Relaxed surfaces of GeSc2O2Ga (P4/mmm)

Miller indices refer to the conventional cell with roughly a = 3.7 Å, c = 13.6 Å. A slab's termination, or an adsorbate's site, needn't be the most stable one. Unless it was free, the lattice is the bulk crystal's, which may come from another functional.

A (001) slab (2 Ga, 2 Ge, 4 O and 4 Sc atoms), relaxed in PBEsol with the first 5 atoms held:
12
Lattice="3.6955 0 0 0 3.6955 0 0 0 26.0348" pbc="T T F"
Ge 1.848 0 11.757
Ge 0 1.848 11.757
Sc 0 0 14.183
O 1.848 0 15.139
O 0 1.848 15.139
Sc 1.848 1.848 7.589
O 1.848 0 8.373
O 0 1.848 8.373
Sc 0 0 9.431
Sc 1.848 1.848 16.061
Ga 1.848 0 18.624
Ga 0 1.848 18.624

A (103) slab (16 Ga, 16 Ge, 32 O and 32 Sc atoms), relaxed in PBEsol with the first 36 atoms held:
96
Lattice="7.391 0 0 0 17.59 0 0 0 26.3763" pbc="T T F"
Sc 1.848 15.111 11.599
Sc 5.543 15.111 11.599
Sc 0 6.389 11.659
Sc 3.695 6.389 11.659
Ga 1.848 0.643 11.754
Ga 5.543 0.643 11.754
Ge 0 9.438 11.754
Ge 3.695 9.438 11.754
Sc 0 12.486 11.848
Sc 3.695 12.486 11.848
Sc 1.848 3.765 11.908
Sc 5.543 3.765 11.908
O 0 4.483 12.491
O 3.695 4.483 12.491
O 1.848 13.228 12.451
O 5.543 13.228 12.451
Ge 1.848 8.273 13.188
Ge 5.543 8.273 13.188
Ga 0 17.068 13.188
Ga 3.695 17.068 13.188
O 1.848 3.318 13.926
O 5.543 3.318 13.926
O 0 12.064 13.885
O 3.695 12.064 13.885
Sc 0 4.06 14.528
Sc 3.695 4.06 14.528
Sc 1.848 12.781 14.468
Sc 5.543 12.781 14.468
Ge 0 7.109 14.623
Ge 3.695 7.109 14.623
Ga 1.848 15.904 14.623
Ga 5.543 15.904 14.623
Sc 0 10.157 14.717
Sc 3.695 10.157 14.717
Sc 1.848 1.436 14.777
Sc 5.543 1.436 14.777
Ge 1.851 12.923 7.463
O 1.848 8.043 8.228
O 5.543 8.006 8.217
O 0.015 16.795 8.233
O 3.68 16.794 8.233
Ga 3.123 3.549 8.68
Ga 0.553 3.562 8.675
Ga 5.535 3.023 8.805
Sc 3.703 8.693 8.842
Sc 7.383 8.695 8.842
Ge 0.124 11.741 8.834
Ge 3.571 11.739 8.836
Sc 1.847 17.474 8.848
Sc 5.543 17.349 8.863
Sc 0.083 14.868 9.001
Sc 3.612 14.869 9.001
Sc 5.545 6.116 9.061
Sc 1.847 6.172 9.065
O 5.543 15.395 9.462
O 3.707 6.806 9.615
O 7.38 6.809 9.617
O 1.847 15.619 9.622
Ge 5.542 10.729 10.22
Ge 1.847 10.662 10.332
Ga 3.7 1.81 10.405
Ga 7.384 1.811 10.4
O 5.543 5.664 11.044
O 0.006 14.413 10.998
O 3.689 14.413 10.999
O 1.848 5.683 11.058
O 1.848 10.882 15.333
O 5.543 10.864 15.318
O 3.702 2.134 15.378
O 7.385 2.134 15.378
Ge 5.542 5.885 16.044
Ga 0.005 14.737 15.971
Ga 3.688 14.735 15.976
Ge 1.847 5.817 16.156
O 5.543 0.928 16.754
O 0.011 9.741 16.762
O 3.684 9.737 16.76
O 1.848 1.151 16.914
Sc 1.849 10.43 17.316
Sc 5.542 10.374 17.311
Sc 3.779 1.678 17.376
Sc 7.307 1.678 17.376
Ge 3.819 4.806 17.542
Ge 7.267 4.807 17.541
Sc 0.008 7.854 17.534
Sc 3.688 7.852 17.535
Sc 5.543 16.663 17.529
Sc 1.847 16.788 17.513
Ga 1.84 13.524 17.572
Ga 4.249 12.984 17.701
Ga 6.819 12.997 17.696
O 5.543 8.504 18.148
O 3.71 17.342 18.143
O 7.375 17.342 18.143
O 1.848 8.54 18.16
Ge 5.547 3.623 18.913

A (101) slab (12 Ga, 12 Ge, 24 O and 24 Sc atoms), relaxed in PBEsol with the first 28 atoms held:
72
Lattice="7.391 0 0 0 14.1476 0 0 0 25.6016" pbc="T T F"
Ga 1.848 5.626 11.017
Ga 5.543 5.626 11.017
Ge 0 12.7 11.017
Ge 3.695 12.7 11.017
O 0 1.817 11.901
O 3.695 1.817 11.901
O 1.848 8.952 11.917
O 5.543 8.952 11.917
Sc 1.848 2.709 12.142
Sc 5.543 2.709 12.142
Sc 0 9.875 12.167
Sc 3.695 9.875 12.167
Ga 0 5.143 12.801
Ga 3.695 5.143 12.801
Ge 1.848 12.217 12.801
Ge 5.543 12.217 12.801
Sc 0 0.412 13.435
Sc 3.695 0.412 13.435
Sc 1.848 7.577 13.459
Sc 5.543 7.577 13.459
O 1.848 1.334 13.684
O 5.543 1.334 13.684
O 0 8.47 13.701
O 3.695 8.47 13.701
Ga 1.848 4.661 14.584
Ga 5.543 4.661 14.584
Ge 0 11.734 14.584
Ge 3.695 11.734 14.584
Ge 0.005 13.594 7.507
Ga 1.854 6.45 7.728
O 3.702 2.783 8.335
O 7.379 2.863 8.356
O 5.529 10.008 8.384
O 1.867 10.067 8.402
Sc 1.855 3.593 8.639
Sc 5.529 3.596 8.68
Sc 7.383 10.862 8.701
Sc 3.709 10.851 8.752
Ga 3.782 6.096 9.248
Ge 1.8 13.231 9.191
Ge 5.588 13.228 9.187
Ga 7.315 6.133 9.265
Sc 0.001 1.38 9.841
Sc 1.843 8.616 9.838
Sc 3.69 1.372 9.859
Sc 5.552 8.594 9.861
O 1.855 2.266 10.135
O 5.533 2.268 10.133
O 3.702 9.432 10.154
O 7.387 9.442 10.151
O 0.006 0.854 15.448
O 3.692 0.845 15.451
O 1.837 8.018 15.468
O 5.55 8.02 15.467
Sc 1.856 1.693 15.741
Sc 7.386 8.914 15.742
Sc 5.539 1.67 15.764
Sc 3.697 8.906 15.761
Ga 3.62 4.153 16.336
Ga 0.087 4.191 16.353
Ge 1.893 11.206 16.414
Ge 5.496 11.203 16.411
Sc 0.014 13.583 16.849
Sc 1.833 6.69 16.921
Sc 3.687 13.572 16.9
Sc 5.551 6.693 16.962
O 5.563 0.22 17.2
O 1.833 0.278 17.217
O 3.684 7.423 17.245
O 0.007 7.503 17.267
Ga 5.55 3.837 17.873
Ge 3.7 10.839 18.095

A (102) slab (8 Ga, 8 Ge, 16 O and 16 Sc atoms), relaxed in PBEsol with the first 18 atoms held:
48
Lattice="3.6955 0 0 0 15.5282 0 0 0 27.9001" pbc="T T F"
Sc 1.848 7.343 11.9
O 0 0.336 12.31
Ga 1.848 4.246 12.325
O 0 8.157 12.34
Ge 1.848 12.01 12.325
Sc 1.848 1.149 12.75
Sc 0 14.144 13.48
O 1.848 14.985 13.935
Ga 0 3.367 13.95
O 1.848 7.277 13.965
Ge 0 11.131 13.95
Sc 0 8.117 14.42
Sc 1.848 5.584 15.15
Ga 1.848 2.487 15.575
O 0 6.398 15.59
Ge 1.848 10.251 15.575
O 0 14.105 15.56
Sc 1.848 14.918 16
O 1.848 10.71 7.519
Ge 0 14.429 7.483
Sc 0 11.474 7.984
Sc 1.848 9.046 8.735
Ge 1.848 13.775 9
O 0 2.209 9.123
Ga 1.848 6.06 9.067
O 0 9.74 9.096
Sc 1.848 2.902 9.602
Sc 0 0.432 10.169
Ge 0 12.855 10.606
O 1.848 1.184 10.674
Ga 0 5.181 10.671
O 1.848 9.075 10.755
Sc 0 9.885 11.221
Sc 0 12.363 16.668
Ga 0 1.582 17.161
O 1.848 5.577 17.196
O 1.848 13.2 17.174
Ge 0 9.316 17.269
Sc 0 6.398 17.663
Sc 1.848 4.016 18.412
O 0 12.233 18.741
Ge 1.848 8.48 18.801
Ga 1.848 1.233 18.9
O 0 4.709 18.874
Sc 1.848 13.015 19.219
Ga 0 15.262 19.523
Sc 0 10.601 19.863
O 1.848 11.364 20.409
